Relaxed surfaces of Y3AlO6 (Cmc21)

Miller indices refer to the conventional cell with roughly a = 8.8 Å, b = 11.0 Å, c = 5.4 Å. A slab's termination, or an adsorbate's site, needn't be the most stable one. Unless it was free, the lattice is the bulk crystal's, which may come from another functional.

A (010) slab (4 Al, 24 O and 12 Y atoms), relaxed in r2SCAN+rVV10:
40
Lattice="5.3443 0 0 0 8.792 0 0 0 25.9669" pbc="T T F"
O 1.359 1.496 7.758
O 1.359 7.296 7.758
O 1.202 4.396 8.167
Y 2.4 0 8.649
Y 5.338 2.661 8.69
Y 5.338 6.131 8.69
Al 2.229 4.396 9.585
O 3.974 4.396 9.641
O 4.002 1.345 9.995
O 4.002 7.447 9.995
O 1.385 3.057 10.448
O 1.385 5.735 10.448
O 1.265 0 10.658
Al 4.847 0 10.768
Y 2.445 1.688 11.828
Y 0.026 4.396 11.848
Y 2.445 7.104 11.828
O 4.179 0 12.426
O 3.901 2.984 12.773
O 3.901 5.808 12.773
O 1.229 2.984 13.194
O 1.229 5.808 13.194
O 1.507 0 13.541
Y 5.117 1.688 14.139
Y 2.699 4.396 14.119
Y 5.117 7.104 14.139
Al 2.175 0 15.199
O 3.937 0 15.309
O 4.057 3.057 15.519
O 4.057 5.735 15.519
O 1.33 1.345 15.972
O 1.33 7.447 15.972
O 1.302 4.396 16.326
Al 4.901 4.396 16.382
Y 5.072 0 17.318
Y 2.665 2.661 17.277
Y 2.665 6.131 17.277
O 3.874 4.396 17.8
O 4.031 1.496 18.209
O 4.031 7.296 18.209

A (010) slab (4 Al, 24 O and 12 Y atoms), relaxed in r2SCAN+rVV10:
40
Lattice="5.3443 0 0 0 8.792 0 0 0 26.5747" pbc="T T F"
O 4.253 1.593 8.057
O 4.253 7.199 8.057
O 1.353 0 8.378
Al 4.95 0 8.398
Y 2.556 1.568 9.349
Y 2.556 7.224 9.349
Y 5.1 4.396 9.422
O 4.168 0 10.17
O 1.136 3.014 10.42
O 1.136 5.778 10.42
O 3.808 3.047 10.481
O 3.808 5.745 10.481
O 1.532 0 11.093
Y 5.132 1.681 11.665
Y 2.55 4.396 11.669
Y 5.132 7.111 11.665
Al 2.223 0 12.711
O 3.975 0 12.945
O 4.026 3.013 13.173
O 4.026 5.779 13.173
O 1.354 1.383 13.402
O 1.354 7.409 13.402
O 1.302 4.396 13.63
Al 4.895 4.396 13.863
Y 5.222 0 14.906
Y 2.459 2.715 14.91
Y 2.459 6.077 14.91
O 4.204 4.396 15.482
O 1.136 1.349 16.094
O 1.136 7.443 16.094
O 3.808 1.382 16.155
O 3.808 7.41 16.155
O 1.496 4.396 16.405
Y 2.428 0 17.152
Y 5.228 2.828 17.226
Y 5.228 5.964 17.226
Al 2.278 4.396 18.177
O 4.025 4.396 18.196
O 1.581 2.803 18.518
O 1.581 5.989 18.518

A (010) slab (6 Al, 36 O and 18 Y atoms), relaxed in r2SCAN+rVV10 with the first 28 atoms held:
60
Lattice="5.3443 0 0 0 8.792 0 0 0 32.0821" pbc="T T F"
Al 2.239 0 12.674
O 3.989 0 12.891
O 4.031 3.047 13.157
O 4.031 5.745 13.157
O 1.359 1.349 13.417
O 1.359 7.443 13.417
O 1.317 4.396 13.683
Al 4.912 4.396 13.901
Y 0 0 14.902
Y 2.433 2.704 14.875
Y 2.433 6.088 14.875
O 4.241 4.396 15.55
O 3.881 1.411 15.867
O 3.881 7.381 15.867
O 1.209 1.411 16.215
O 1.209 7.381 16.215
O 1.569 4.396 16.532
Y 2.672 0 17.18
Y 5.105 2.704 17.207
Y 5.105 6.088 17.207
Al 2.239 4.396 18.181
O 3.989 4.396 18.399
O 4.031 1.349 18.665
O 4.031 7.443 18.665
O 1.359 3.047 18.925
O 1.359 5.745 18.925
O 1.317 0 19.191
Al 4.912 0 19.409
O 4.255 1.596 8.04
O 4.255 7.195 8.04
O 1.35 0 8.364
Al 4.947 0 8.381
Y 2.554 1.571 9.329
Y 2.554 7.221 9.329
Y 5.114 4.396 9.424
O 4.152 0 10.143
O 1.142 3.013 10.428
O 1.142 5.779 10.428
O 3.81 3.045 10.467
O 3.81 5.747 10.467
O 1.515 0 11.078
Y 5.119 1.68 11.662
Y 2.574 4.396 11.671
Y 5.119 7.112 11.662
Y 2.447 1.68 20.42
Y 5.246 4.396 20.411
Y 2.447 7.112 20.42
O 4.187 0 21.004
O 1.138 3.045 21.615
O 1.138 5.747 21.615
O 3.814 3.013 21.654
O 3.814 5.779 21.654
O 1.48 0 21.939
Y 2.441 4.396 22.658
Y 5.226 1.571 22.754
Y 5.226 7.221 22.754
Al 2.275 0 23.701
O 4.022 0 23.718
O 1.583 1.596 24.042
O 1.583 7.195 24.042
